Relaxed point defects in SrCaTeSe (R3m)

Each is one defect in a periodic cell, named by the atoms that it adds and removes. Nearby atoms may have rearranged, and its site needn't be the most stable one. Unless it was free, the lattice is the bulk crystal's, which may come from another functional.

Sr in place of one Te atom (Ca12Se12Sr13Te11, charge +2), relaxed in r2SCAN+rVV10:
48
Lattice="-8.8845 2.5647 -7.287 -2.2211 -8.9766 -7.287 -11.1056 1.2824 7.287" pbc="T T T"
Sr -9.172 -4.906 -11.778
Ca -11.611 -3.578 -10.409
Se -11.007 -6.345 -9.254
Se -6.743 -6.377 -9.231
Se -8.909 -2.694 -9.243
Se -13.53 -2.464 -8.922
Sr -17.802 -5.131 -7.379
Sr -13.347 -5.152 -7.27
Sr -8.874 -5.146 -7.318
Sr -11.102 -1.253 -7.261
Sr -15.66 -1.306 -7.194
Te -8.868 -7.719 -5.304
Te -4.302 -7.688 -5.286
Te -15.58 -3.887 -5.256
Te -6.639 -3.863 -5.311
Te -11.09 -3.846 -5.308
Te -13.325 0.008 -5.274
Te -8.821 0.079 -5.305
Ca -15.557 -6.431 -3.466
Ca -11.082 -6.418 -3.45
Ca -13.279 -2.559 -3.471
Ca -8.865 -2.589 -3.477
Ca -11.099 1.289 -3.452
Ca -6.705 -6.416 -3.448
Ca -4.459 -2.582 -3.444
Ca -15.519 1.295 -3.445
Ca -17.364 -2.407 -3.255
Ca -6.604 0.863 -3.288
Se -13.347 -5.122 -1.872
Se -8.876 -5.134 -1.865
Se -11.06 -1.252 -1.851
Se -17.756 2.51 -1.87
Se -2.245 -1.314 -1.842
Se -13.3 2.577 -1.815
Se -6.664 -1.41 -1.713
Se -15.4 -1.225 -1.719
Sr -11.094 -3.827 -0.221
Sr -15.522 -3.872 -0.039
Sr -17.756 0.001 -0.038
Sr -13.249 0.012 0.016
Sr -8.884 -0.014 -0.008
Sr -4.406 -0.006 -0.001
Te -13.269 -2.701 2.024
Te -8.98 -2.647 2.044
Te -15.54 1.268 1.994
Te -11.073 1.27 2.022
Ca -11.118 -1.306 3.84
Sr -11.092 1.253 7.065

Sr in place of one Te atom (Ca12Se12Sr13Te11, charge +4), relaxed in r2SCAN+rVV10:
48
Lattice="-8.8845 2.5647 -7.287 -2.2211 -8.9766 -7.287 -11.1056 1.2824 7.287" pbc="T T T"
Sr -8.893 -5.059 -11.302
Ca -11.65 -3.571 -10.507
Se -10.944 -6.307 -9.342
Se -6.842 -6.318 -9.331
Se -8.902 -2.738 -9.288
Se -13.537 -2.478 -8.948
Sr -17.633 -5.24 -7.534
Sr -13.338 -5.129 -7.265
Sr -8.894 -5.136 -7.251
Sr -11.126 -1.271 -7.279
Sr -15.66 -1.336 -7.182
Te -8.874 -7.724 -5.299
Te -4.306 -7.693 -5.347
Te -11.112 -3.834 -5.294
Te -6.647 -3.847 -5.315
Te -13.336 -0.006 -5.285
Te -8.802 0.117 -5.343
Te -15.704 -3.903 -5.25
Ca -15.563 -6.436 -3.47
Ca -11.088 -6.411 -3.453
Ca -6.711 -6.399 -3.472
Ca -8.882 -2.608 -3.476
Ca -4.482 -2.592 -3.456
Ca -13.278 -2.538 -3.469
Ca -15.501 1.299 -3.461
Ca -11.083 1.291 -3.508
Ca -17.244 -2.285 -3.177
Ca -6.663 0.708 -3.241
Se -2.304 -1.331 -1.883
Se -11.046 -1.198 -1.88
Se -13.223 2.564 -1.873
Se -8.934 -5.167 -1.793
Se -13.333 -5.131 -1.827
Se -17.764 2.553 -1.822
Se -6.687 -1.487 -1.677
Se -15.326 -1.166 -1.668
Sr -11.124 -3.681 -0.269
Sr -15.518 -3.843 -0.033
Sr -17.75 0.009 -0.037
Sr -8.884 -0.025 0.015
Sr -4.442 -0.035 0.003
Sr -13.209 0.05 0.037
Te -13.259 -2.689 1.999
Te -9.024 -2.701 2.049
Te -11.063 1.294 2.038
Te -15.594 1.36 1.989
Ca -11.131 -1.294 3.832
Sr -11.236 1.202 6.999

Sr in place of one Te atom (Ca12Se12Sr13Te11, charge +3, atomic moments summing to 0.2 μB), relaxed in r2SCAN+rVV10:
48
Lattice="-8.8845 2.5647 -7.287 -2.2211 -8.9766 -7.287 -11.1056 1.2824 7.287" pbc="T T T"
Sr -8.879 -5.072 -11.444
Ca -11.621 -3.582 -10.523
Se -10.96 -6.324 -9.341
Se -6.82 -6.329 -9.326
Se -8.895 -2.727 -9.301
Se -13.515 -2.48 -8.961
Sr -17.765 -5.159 -7.452
Sr -13.353 -5.131 -7.28
Sr -8.888 -5.135 -7.291
Sr -11.119 -1.26 -7.291
Sr -15.652 -1.338 -7.195
Te -8.88 -7.715 -5.317
Te -4.352 -7.692 -5.322
Te -11.114 -3.839 -5.316
Te -6.644 -3.846 -5.315
Te -13.336 -0.006 -5.284
Te -8.835 0.069 -5.321
Te -15.659 -3.893 -5.246
Ca -15.555 -6.436 -3.461
Ca -11.09 -6.409 -3.458
Ca -6.719 -6.405 -3.466
Ca -8.893 -2.617 -3.47
Ca -13.267 -2.548 -3.459
Ca -15.503 1.316 -3.454
Ca -11.107 1.279 -3.475
Ca -4.456 -2.578 -3.446
Ca -6.67 0.725 -3.26
Ca -17.263 -2.29 -3.206
Se -13.356 -5.119 -1.863
Se -17.767 2.527 -1.861
Se -8.904 -5.146 -1.842
Se -11.057 -1.256 -1.839
Se -2.247 -1.299 -1.841
Se -13.28 2.585 -1.834
Se -6.678 -1.475 -1.686
Se -15.345 -1.174 -1.678
Sr -11.124 -3.833 -0.184
Sr -15.523 -3.852 -0.036
Sr -17.758 0.013 -0.037
Sr -13.223 0.048 0.034
Sr -8.892 -0.031 0.002
Sr -4.427 -0.027 -0.007
Te -13.283 -2.655 2.006
Te -8.991 -2.663 2.045
Te -15.583 1.332 1.998
Te -11.065 1.296 2.022
Ca -11.126 -1.285 3.834
Sr -11.104 1.276 7.097

Ca in place of one Se atom (Ca13Se11Sr12Te12, charge +2), loosely relaxed in r2SCAN+rVV10:
48
Lattice="-8.8845 2.5647 -7.287 -2.2211 -8.9766 -7.287 -11.1056 1.2824 7.287" pbc="T T T"
Ca -11.079 -3.253 -10.672
Ca -11.111 -6.411 -10.558
Se -6.578 -6.43 -8.995
Se -13.336 -2.512 -9.034
Se -8.861 -2.478 -8.996
Sr -17.805 -5.128 -7.259
Sr -13.342 -5.1 -7.269
Sr -8.864 -5.114 -7.252
Sr -4.412 -5.107 -7.242
Sr -11.105 -1.251 -7.207
Sr -6.631 -1.263 -7.242
Te -13.52 -0.107 -5.331
Te -8.875 -7.694 -5.247
Te -15.598 -3.875 -5.237
Te -11.106 -3.835 -5.248
Te -6.647 -3.834 -5.222
Te -4.37 -7.715 -5.068
Te -20.048 -3.878 -5.053
Te -8.871 0.079 -5.066
Ca -11.615 0.994 -3.451
Ca -15.46 -6.42 -3.392
Ca -11.109 -6.412 -3.422
Ca -6.709 -6.39 -3.377
Ca -13.377 -2.647 -3.398
Ca -8.892 -2.61 -3.379
Ca -4.437 -2.557 -3.366
Ca -6.138 1.013 -3.382
Ca -15.647 1.285 -3.395
Ca -17.734 -2.541 -3.335
Se -8.944 -5.16 -1.769
Se -15.545 -1.278 -1.759
Se -11.11 -1.345 -1.796
Se -13.389 2.599 -1.797
Se -13.323 -5.145 -1.738
Se -6.626 -1.313 -1.747
Se -2.214 -1.276 -1.742
Se -17.784 2.581 -1.738
Sr -13.257 0.045 -0.09
Sr -13.328 -7.691 -0.012
Sr -11.125 -3.874 0.027
Sr -6.767 -3.905 -0.031
Sr -8.868 -0.024 0.018
Sr -4.416 -0.009 0.08
Te -13.304 -2.386 1.954
Te -15.388 1.22 1.958
Te -11.071 1.302 2.009
Te -8.934 -2.591 2.05
Ca -11.071 -1.2 3.896

Ca in place of one Se atom (Ca13Se11Sr12Te12, charge +4), relaxed in r2SCAN+rVV10:
48
Lattice="-8.8845 2.5647 -7.287 -2.2211 -8.9766 -7.287 -11.1056 1.2824 7.287" pbc="T T T"
Ca -11.123 -6.416 -10.779
Ca -11.071 -3.172 -10.745
Se -6.654 -6.432 -8.963
Se -13.306 -2.571 -9.033
Se -8.902 -2.539 -8.962
Sr -17.804 -5.139 -7.286
Sr -11.122 -1.254 -7.219
Sr -13.525 -4.993 -7.107
Sr -8.694 -5.015 -7.072
Te -13.571 -0.139 -5.375
Te -8.888 -7.69 -5.274
Te -11.108 -3.848 -5.273
Te -15.698 -3.841 -5.171
Te -6.562 -3.787 -5.15
Te -4.372 -7.711 -5.045
Te -20.06 -3.884 -5.006
Te -8.864 0.078 -5.045
Ca -11.683 0.952 -3.547
Ca -6.062 0.979 -3.46
Ca -15.457 -6.422 -3.39
Ca -11.112 -6.414 -3.423
Ca -6.715 -6.381 -3.366
Ca -13.396 -2.644 -3.4
Ca -8.885 -2.62 -3.367
Ca -15.652 1.267 -3.397
Ca -4.386 -2.528 -3.341
Ca -17.764 -2.555 -3.242
Se -8.961 -5.171 -1.782
Se -15.532 -1.271 -1.756
Se -11.057 -1.284 -1.816
Se -13.307 2.613 -1.815
Se -13.329 -5.136 -1.749
Se -6.661 -1.255 -1.747
Se -2.204 -1.27 -1.741
Se -17.779 2.572 -1.747
Sr -6.8 -3.924 -0.065
Sr -13.23 0.06 -0.132
Sr -11.134 -3.867 0.001
Sr -15.505 -3.808 0.03
Sr -17.716 0.023 0.031
Sr -4.428 -0.023 0.068
Sr -8.867 -0.236 0.179
Te -13.29 -2.335 1.916
Te -15.335 1.207 1.916
Te -11.041 1.322 1.962
Te -8.951 -2.691 2.111
Ca -11.07 -1.196 3.896
Sr -11.102 1.29 7.219

Ca in place of one Se atom (Ca13Se11Sr12Te12, charge -2), relaxed in r2SCAN+rVV10:
48
Lattice="-8.8845 2.5647 -7.287 -2.2211 -8.9766 -7.287 -11.1056 1.2824 7.287" pbc="T T T"
Sr -11.103 -6.411 -14.56
Ca -11.093 -3.29 -10.599
Ca -11.122 -6.43 -10.424
Se -13.406 -2.464 -9.065
Se -6.476 -6.4 -9.045
Se -8.791 -2.425 -9.044
Sr -8.912 -5.156 -7.416
Sr -13.291 -5.133 -7.412
Sr -17.818 -5.12 -7.253
Sr -4.393 -5.123 -7.235
Sr -11.106 -1.293 -7.233
Sr -6.636 -1.247 -7.237
Te -8.893 -7.677 -5.252
Te -15.557 -3.89 -5.276
Te -11.099 -3.862 -5.261
Te -6.68 -3.86 -5.285
Te -13.489 -0.089 -5.327
Te -4.385 -7.725 -5.085
Te -8.886 0.059 -5.089
Te -20.049 -3.872 -5.043
Ca -15.442 -6.422 -3.395
Ca -11.109 -6.413 -3.41
Ca -6.72 -6.391 -3.391
Ca -13.358 -2.66 -3.414
Ca -8.893 -2.627 -3.398
Ca -4.462 -2.579 -3.397
Ca -17.695 -2.519 -3.379
Ca -11.605 1.005 -3.383
Ca -15.652 1.303 -3.416
Ca -6.167 1.025 -3.303
Se -8.94 -5.159 -1.771
Se -11.144 -1.426 -1.808
Se -6.609 -1.404 -1.78
Se -15.526 -1.269 -1.77
Se -13.494 2.607 -1.806
Se -13.318 -5.156 -1.737
Se -2.222 -1.283 -1.747
Se -17.792 2.584 -1.734
Sr -8.856 0.049 -0.131
Sr -13.225 0.061 -0.094
Sr -11.121 -3.884 0.031
Sr -6.753 -3.896 -0.024
Sr -4.453 0.011 0.054
Te -8.931 -2.551 2.007
Te -13.292 -2.408 1.967
Te -15.398 1.234 1.971
Te -11.038 1.318 2.002
Ca -11.064 -1.193 3.89

Ca in place of one Se atom (Ca13Se11Sr12Te12, charge +3, atomic moments summing to 0.2 μB), loosely relaxed in r2SCAN+rVV10:
48
Lattice="-8.8845 2.5647 -7.287 -2.2211 -8.9766 -7.287 -11.1056 1.2824 7.287" pbc="T T T"
Ca -11.111 -6.411 -10.702
Ca -11.077 -3.21 -10.696
Se -6.611 -6.429 -8.979
Se -13.325 -2.536 -9.031
Se -8.877 -2.506 -8.981
Sr -17.8 -5.135 -7.272
Sr -13.406 -5.061 -7.207
Sr -8.806 -5.08 -7.182
Sr -11.116 -1.25 -7.211
Te -8.88 -7.693 -5.256
Te -11.109 -3.838 -5.256
Te -13.543 -0.121 -5.344
Te -15.628 -3.864 -5.216
Te -6.621 -3.82 -5.195
Te -4.374 -7.713 -5.054
Te -8.867 0.073 -5.052
Te -20.049 -3.876 -5.03
Ca -11.649 0.972 -3.487
Ca -15.46 -6.419 -3.389
Ca -11.109 -6.412 -3.418
Ca -6.716 -6.385 -3.368
Ca -13.384 -2.645 -3.397
Ca -8.891 -2.62 -3.369
Ca -4.42 -2.547 -3.358
Ca -6.1 0.995 -3.407
Ca -15.649 1.279 -3.396
Ca -17.737 -2.543 -3.301
Se -8.951 -5.165 -1.769
Se -15.538 -1.273 -1.759
Se -11.088 -1.315 -1.801
Se -13.349 2.601 -1.801
Se -13.326 -5.139 -1.741
Se -6.642 -1.29 -1.745
Se -2.213 -1.274 -1.741
Se -17.781 2.575 -1.74
Sr -13.25 0.048 -0.103
Sr -11.129 -3.866 0.015
Sr -6.782 -3.912 -0.041
Sr -15.513 -3.812 0.037
Sr -17.725 0.018 0.038
Sr -8.867 -0.099 0.081
Sr -4.423 -0.02 0.076
Te -13.299 -2.366 1.941
Te -15.365 1.213 1.942
Te -11.061 1.309 1.994
Te -8.942 -2.622 2.071
Ca -11.071 -1.199 3.899
Sr -11.104 1.287 7.239

Ca in place of one Se atom (Ca13Se11Sr12Te12, charge +1, atomic moments summing to 0.3 μB), relaxed in r2SCAN+rVV10:
48
Lattice="-8.8845 2.5647 -7.287 -2.2211 -8.9766 -7.287 -11.1056 1.2824 7.287" pbc="T T T"
Ca -11.097 -3.26 -10.62
Ca -11.105 -6.407 -10.458
Se -6.524 -6.42 -9.015
Se -13.383 -2.457 -9.04
Se -8.825 -2.436 -9.017
Sr -13.325 -5.089 -7.35
Sr -8.916 -5.145 -7.369
Sr -8.892 2.564 -7.262
Sr -17.809 -5.122 -7.237
Sr -4.415 -5.114 -7.228
Sr -11.1 -1.255 -7.21
Sr -6.64 -1.261 -7.227
Te -8.888 -7.683 -5.261
Te -11.1 -3.85 -5.261
Te -6.691 -3.86 -5.258
Te -13.502 -0.098 -5.312
Te -15.569 -3.884 -5.246
Te -4.374 -7.721 -5.052
Te -20.05 -3.877 -5.029
Te -8.878 0.079 -5.05
Ca -15.452 -6.422 -3.395
Ca -11.105 -6.409 -3.422
Ca -6.713 -6.387 -3.384
Ca -13.364 -2.653 -3.401
Ca -8.89 -2.614 -3.386
Ca -4.46 -2.572 -3.393
Ca -17.717 -2.53 -3.356
Ca -11.598 1.003 -3.408
Ca -15.646 1.298 -3.401
Ca -6.152 1.003 -3.332
Se -8.944 -5.161 -1.763
Se -11.134 -1.385 -1.792
Se -6.601 -1.379 -1.753
Se -15.536 -1.272 -1.76
Se -13.435 2.597 -1.793
Se -13.314 -5.155 -1.731
Se -2.213 -1.275 -1.745
Se -17.788 2.593 -1.731
Sr -13.254 0.045 -0.073
Sr -8.851 -0.014 -0.063
Sr -11.121 -3.881 0.048
Sr -6.764 -3.902 -0.008
Sr -4.418 -0.004 0.077
Te -8.93 -2.561 2.04
Te -13.307 -2.391 1.966
Te -15.389 1.217 1.968
Te -11.053 1.315 1.993
Ca -11.07 -1.19 3.891

Ca in place of one Te atom (Ca13Se12Sr12Te11, charge +2), relaxed in r2SCAN+rVV10:
48
Lattice="-8.8845 2.5647 -7.287 -2.2211 -8.9766 -7.287 -11.1056 1.2824 7.287" pbc="T T T"
Ca -8.863 -5.104 -11.321
Ca -11.578 -3.6 -10.633
Se -10.967 -6.333 -9.322
Se -6.814 -6.331 -9.32
Se -8.89 -2.736 -9.315
Se -13.477 -2.5 -8.992
Sr -17.811 -5.121 -7.314
Sr -13.321 -5.141 -7.305
Sr -8.882 -5.131 -7.295
Sr -11.124 -1.28 -7.305
Sr -15.628 -1.329 -7.206
Te -8.888 -7.697 -5.304
Te -4.454 -7.693 -5.315
Te -15.546 -3.891 -5.251
Te -11.106 -3.853 -5.304
Te -6.658 -3.849 -5.293
Te -13.329 -0.002 -5.274
Te -8.885 -0.016 -5.311
Ca -11.113 1.277 -3.461
Ca -15.537 -6.434 -3.443
Ca -11.101 -6.414 -3.425
Ca -6.734 -6.407 -3.435
Ca -13.251 -2.559 -3.431
Ca -8.91 -2.631 -3.437
Ca -4.447 -2.572 -3.435
Ca -6.676 0.756 -3.353
Ca -15.505 1.34 -3.428
Ca -17.291 -2.3 -3.321
Se -13.343 -5.124 -1.815
Se -8.913 -5.148 -1.802
Se -11.062 -1.284 -1.801
Se -2.219 -1.283 -1.8
Se -17.77 2.543 -1.813
Se -13.306 2.599 -1.8
Se -6.679 -1.443 -1.709
Se -15.384 -1.192 -1.702
Sr -13.284 -7.673 -0.043
Sr -11.116 -3.889 -0.033
Sr -15.543 -3.846 -0.034
Sr -17.763 -0.003 -0.034
Sr -13.236 0.049 0.017
Sr -8.887 0.004 -0.017
Sr -4.448 -0.02 -0.02
Te -13.321 -2.572 2.004
Te -8.923 -2.553 2.04
Te -15.545 1.28 2.002
Te -11.067 1.299 2.021
Ca -11.117 -1.269 3.847

Ca in place of one Te atom (Ca13Se12Sr12Te11, charge +4), relaxed in r2SCAN+rVV10:
48
Lattice="-8.8845 2.5647 -7.287 -2.2211 -8.9766 -7.287 -11.1056 1.2824 7.287" pbc="T T T"
Ca -8.864 -5.117 -10.86
Ca -11.643 -3.558 -10.595
Se -10.931 -6.312 -9.343
Se -6.833 -6.325 -9.307
Se -8.894 -2.756 -9.304
Se -13.512 -2.489 -8.968
Sr -17.652 -5.221 -7.494
Sr -13.332 -5.122 -7.278
Sr -11.144 -1.278 -7.287
Sr -8.885 -5.132 -7.176
Sr -15.649 -1.34 -7.194
Te -8.878 -7.723 -5.286
Te -4.361 -7.693 -5.349
Te -15.657 -3.907 -5.252
Te -11.124 -3.833 -5.284
Te -6.64 -3.837 -5.294
Te -13.344 -0.013 -5.281
Te -8.842 0.062 -5.349
Ca -15.54 -6.439 -3.461
Ca -6.716 -6.397 -3.459
Ca -8.894 -2.621 -3.456
Ca -11.103 1.281 -3.511
Ca -11.095 -6.41 -3.434
Ca -4.466 -2.582 -3.444
Ca -13.273 -2.541 -3.447
Ca -15.5 1.312 -3.448
Ca -17.235 -2.26 -3.256
Ca -6.68 0.671 -3.308
Se -2.283 -1.32 -1.862
Se -11.046 -1.211 -1.861
Se -13.234 2.577 -1.86
Se -8.938 -5.164 -1.779
Se -13.331 -5.13 -1.805
Se -17.77 2.556 -1.805
Se -6.685 -1.482 -1.683
Se -15.344 -1.168 -1.677
Sr -11.124 -3.703 -0.207
Sr -15.523 -3.832 -0.03
Sr -17.742 0.008 -0.031
Sr -8.877 -0.014 0.009
Sr -4.455 -0.041 0.002
Sr -13.21 0.064 0.023
Te -13.281 -2.623 1.991
Te -8.991 -2.636 2.034
Te -15.573 1.348 1.991
Te -11.056 1.307 2.031
Ca -11.124 -1.27 3.826
Sr -11.217 1.215 7.061

Ca in place of one Te atom (Ca13Se12Sr12Te11, charge +3, atomic moments summing to 0.2 μB), relaxed in r2SCAN+rVV10:
48
Lattice="-8.8845 2.5647 -7.287 -2.2211 -8.9766 -7.287 -11.1056 1.2824 7.287" pbc="T T T"
Ca -8.867 -5.118 -11.022
Ca -11.624 -3.572 -10.639
Se -10.943 -6.32 -9.359
Se -6.827 -6.323 -9.33
Se -8.889 -2.75 -9.327
Se -13.493 -2.494 -8.989
Sr -17.763 -5.151 -7.37
Sr -13.329 -5.128 -7.302
Sr -11.14 -1.279 -7.304
Sr -8.882 -5.13 -7.232
Sr -15.633 -1.335 -7.206
Te -8.887 -7.711 -5.302
Te -4.432 -7.695 -5.332
Te -11.117 -3.846 -5.303
Te -6.646 -3.84 -5.288
Te -13.341 -0.01 -5.278
Te -8.876 0.007 -5.33
Te -15.581 -3.896 -5.249
Ca -15.53 -6.44 -3.452
Ca -11.124 1.271 -3.483
Ca -11.098 -6.411 -3.433
Ca -6.737 -6.404 -3.444
Ca -13.252 -2.552 -3.432
Ca -8.912 -2.635 -3.443
Ca -4.446 -2.57 -3.433
Ca -6.678 0.694 -3.352
Ca -15.499 1.336 -3.432
Ca -17.25 -2.269 -3.31
Se -8.925 -5.155 -1.793
Se -13.338 -5.128 -1.812
Se -11.055 -1.266 -1.817
Se -2.23 -1.29 -1.817
Se -17.77 2.549 -1.812
Se -13.287 2.598 -1.817
Se -6.682 -1.465 -1.702
Se -15.364 -1.179 -1.695
Sr -11.12 -3.834 -0.085
Sr -15.535 -3.836 -0.038
Sr -17.751 0.001 -0.038
Sr -8.881 -0.007 -0.015
Sr -4.455 -0.036 -0.017
Sr -13.222 0.058 0.013
Te -13.309 -2.583 1.996
Te -8.941 -2.576 2.036
Te -15.55 1.299 1.994
Te -11.055 1.305 2.014
Ca -11.118 -1.259 3.835
Sr -11.108 1.278 7.187

Ca in place of one Te atom (Ca13Se12Sr12Te11, charge +1, atomic moments summing to 0.3 μB), relaxed in r2SCAN+rVV10:
48
Lattice="-8.8845 2.5647 -7.287 -2.2211 -8.9766 -7.287 -11.1056 1.2824 7.287" pbc="T T T"
Ca -8.832 -5.089 -11.383
Ca -11.556 -3.621 -10.71
Se -10.987 -6.345 -9.317
Se -6.78 -6.337 -9.31
Se -8.878 -2.704 -9.307
Se -13.464 -2.512 -9.018
Sr -17.817 -5.146 -7.258
Sr -13.321 -5.14 -7.328
Sr -8.873 -5.125 -7.326
Sr -11.124 -1.285 -7.336
Sr -22.125 -5.081 -7.207
Sr -15.626 -1.328 -7.231
Te -8.898 -7.691 -5.311
Te -4.536 -7.714 -5.301
Te -11.107 -3.864 -5.31
Te -6.657 -3.849 -5.285
Te -8.943 -0.07 -5.299
Te -13.34 -0.011 -5.281
Te -15.521 -3.886 -5.245
Ca -11.126 1.269 -3.457
Ca -15.527 -6.447 -3.432
Ca -11.107 -6.417 -3.421
Ca -6.746 -6.407 -3.425
Ca -13.246 -2.564 -3.42
Ca -8.917 -2.642 -3.427
Ca -4.432 -2.564 -3.424
Ca -6.683 0.784 -3.426
Ca -15.506 1.347 -3.419
Ca -17.297 -2.301 -3.324
Se -8.932 -5.159 -1.786
Se -13.333 -5.133 -1.806
Se -11.067 -1.291 -1.8
Se -2.195 -1.271 -1.778
Se -17.772 2.554 -1.806
Se -13.313 2.598 -1.799
Se -6.683 -1.429 -1.736
Se -15.387 -1.193 -1.705
Sr -4.452 -0.02 -0.052
Sr -15.533 -3.856 -0.022
Sr -11.141 -3.882 0.023
Sr -17.766 0.011 -0.022
Sr -13.232 0.05 0.005
Sr -8.887 0.006 -0.041
Te -13.344 -2.505 2.01
Te -8.904 -2.529 2.045
Te -15.5 1.228 2.009
Te -11.061 1.302 2.013
Ca -11.123 -1.253 3.857

Te in place of one Ca atom (Ca22Se23Sr23Te24, charge +2), relaxed in r2SCAN+rVV10:
92
Lattice="0 2.5647 14.574 13.3268 -2.5647 7.287 11.1056 11.5413 0" pbc="T T T"
Sr 0.001 0.007 0.023
Te 2.226 1.278 2.042
Te 8.898 5.123 2.044
Te 11.11 8.972 2.042
Ca 4.453 2.569 3.872
Ca 8.896 2.562 3.888
Ca 6.664 6.402 3.869
Ca 11.113 6.402 3.872
Ca 13.33 10.258 3.868
Ca 17.775 10.261 3.87
Se 4.439 -0.009 5.515
Se 8.878 -0.006 5.52
Se 6.667 3.847 5.501
Se 11.111 3.845 5.497
Se 15.551 3.848 5.496
Se 8.881 7.703 5.506
Se 13.338 7.702 5.507
Se 17.765 7.696 5.505
Se 11.107 11.541 5.532
Sr 2.254 1.305 7.234
Sr 11.106 8.935 7.228
Sr 15.581 8.963 7.24
Sr 6.664 1.298 7.297
Sr 11.108 1.293 7.301
Sr 15.543 1.29 7.299
Sr 4.453 5.127 7.29
Sr 8.892 5.122 7.288
Sr 13.323 5.122 7.287
Sr 17.761 5.119 7.297
Sr 19.966 8.987 7.316
Te 11.095 -1.285 9.327
Te 4.42 2.559 9.341
Te 8.879 2.57 9.341
Te 13.326 2.573 9.339
Te 17.763 2.568 9.336
Te 6.68 6.446 9.323
Te 11.106 6.442 9.335
Te 19.987 6.414 9.323
Te 15.525 6.454 9.32
Te 17.729 10.264 9.337
Te 8.986 10.313 9.449
Te 13.221 10.318 9.442
Te 11.107 11.539 11.028
Ca 22.214 7.691 11.149
Ca 8.878 0.007 11.16
Ca 13.325 -0.002 11.152
Ca 2.27 3.893 11.216
Ca 6.666 3.855 11.168
Ca 11.099 3.853 11.157
Ca 15.55 3.857 11.151
Ca 8.874 7.628 11.212
Ca 13.336 7.637 11.209
Ca 17.762 7.694 11.163
Ca 15.603 11.565 11.213
Se 11.109 9.019 12.743
Se 13.286 12.802 12.743
Se 6.668 1.289 12.803
Se 11.118 1.28 12.799
Se 15.539 1.284 12.794
Se 4.453 5.128 12.806
Se 8.891 5.123 12.809
Se 13.321 5.128 12.803
Se 17.766 5.128 12.781
Se 6.672 8.98 12.79
Se 15.541 8.981 12.788
Se 19.995 8.968 12.794
Sr 13.337 2.599 14.524
Sr 19.954 6.386 14.514
Sr 22.179 10.274 14.52
Sr 4.468 2.578 14.608
Sr 8.888 2.557 14.59
Sr 6.664 6.416 14.593
Sr 11.104 6.385 14.61
Sr 15.559 6.411 14.587
Sr 8.881 10.255 14.594
Sr 13.334 10.257 14.592
Sr 17.771 10.257 14.586
Te 6.676 3.846 16.627
Te 11.142 3.806 16.611
Te 15.535 3.814 16.61
Te 13.333 7.689 16.609
Te 17.815 7.681 16.612
Te 15.552 11.539 16.613
Te 20.018 11.522 16.63
Te 13.324 -0.115 16.737
Ca 15.554 8.965 18.442
Ca 11.061 1.32 18.507
Ca 13.336 5.127 18.461
Ca 17.768 5.124 18.463
Ca 19.938 8.992 18.501
Se 22.259 10.235 20.035
Se 13.327 2.555 20.08

One Ca vacancy (Ca22Se23Sr23Te23, charge -2), relaxed in r2SCAN+rVV10:
91
Lattice="0 2.5647 14.574 13.3268 -2.5647 7.287 11.1056 11.5413 0" pbc="T T T"
Te 2.202 1.275 2.021
Te 8.88 5.151 2.026
Te 11.105 8.979 2.015
Ca 4.424 2.552 3.871
Ca 8.891 2.581 3.868
Ca 6.666 6.421 3.864
Ca 11.101 6.423 3.859
Ca 17.751 10.249 3.863
Ca 13.318 10.259 3.867
Se 4.44 0.001 5.487
Se 8.858 0.023 5.486
Se 11.108 3.849 5.496
Se 15.548 3.848 5.494
Se 6.658 3.853 5.488
Se 8.886 7.691 5.491
Se 13.312 7.69 5.489
Se 17.74 7.698 5.496
Se 11.101 11.535 5.487
Sr 2.191 1.261 7.342
Sr 6.653 1.283 7.279
Sr 11.104 1.262 7.266
Sr 15.549 1.269 7.268
Sr 4.438 5.128 7.283
Sr 8.88 5.131 7.278
Sr 13.333 5.134 7.279
Sr 17.777 5.138 7.278
Sr 11.103 9.004 7.344
Sr 15.521 8.983 7.304
Sr 19.952 8.999 7.299
Te 11.124 -1.289 9.309
Te 4.457 2.576 9.306
Te 8.89 2.557 9.311
Te 13.328 2.557 9.312
Te 17.768 2.555 9.315
Te 6.671 6.405 9.325
Te 11.105 6.38 9.308
Te 15.546 6.404 9.325
Te 20.001 6.405 9.314
Te 8.863 10.247 9.313
Te 13.34 10.242 9.313
Te 17.753 10.274 9.346
Ca 8.903 -0.011 11.159
Ca 13.324 -0.012 11.163
Ca 2.201 3.783 11.151
Ca 6.665 3.84 11.157
Ca 11.111 3.84 11.162
Ca 15.545 3.844 11.158
Ca 8.934 7.74 11.154
Ca 13.282 7.734 11.155
Ca 17.774 7.689 11.152
Ca 22.214 7.695 11.151
Ca 15.476 11.559 11.152
Se 6.688 1.28 12.772
Se 11.108 1.28 12.779
Se 15.552 1.279 12.775
Se 8.879 5.101 12.777
Se 13.336 5.1 12.781
Se 17.767 5.125 12.785
Se 4.46 5.151 12.778
Se 11.107 8.817 12.843
Se 6.654 8.977 12.77
Se 15.556 8.968 12.768
Se 19.987 8.977 12.774
Se 13.458 12.902 12.845
Sr 8.933 10.286 14.46
Sr 13.277 10.284 14.458
Sr 11.101 14.054 14.456
Sr 13.328 2.54 14.594
Sr 4.479 2.582 14.582
Sr 8.888 2.555 14.568
Sr 6.681 6.426 14.558
Sr 11.106 6.371 14.59
Sr 15.536 6.419 14.565
Sr 20.001 6.425 14.589
Sr 22.231 10.241 14.628
Sr 17.756 10.262 14.558
Te 13.321 0.017 16.599
Te 11.099 3.825 16.632
Te 15.553 3.849 16.615
Te 6.679 3.864 16.621
Te 13.327 7.714 16.601
Te 17.761 7.703 16.611
Te 15.525 11.534 16.595
Te 19.964 11.551 16.595
Ca 11.119 1.21 18.442
Ca 13.327 5.138 18.43
Ca 17.777 5.134 18.437
Ca 15.542 8.99 18.44
Ca 20.045 8.996 18.437
Se 13.329 2.581 20.053
Se 22.07 10.335 20.131
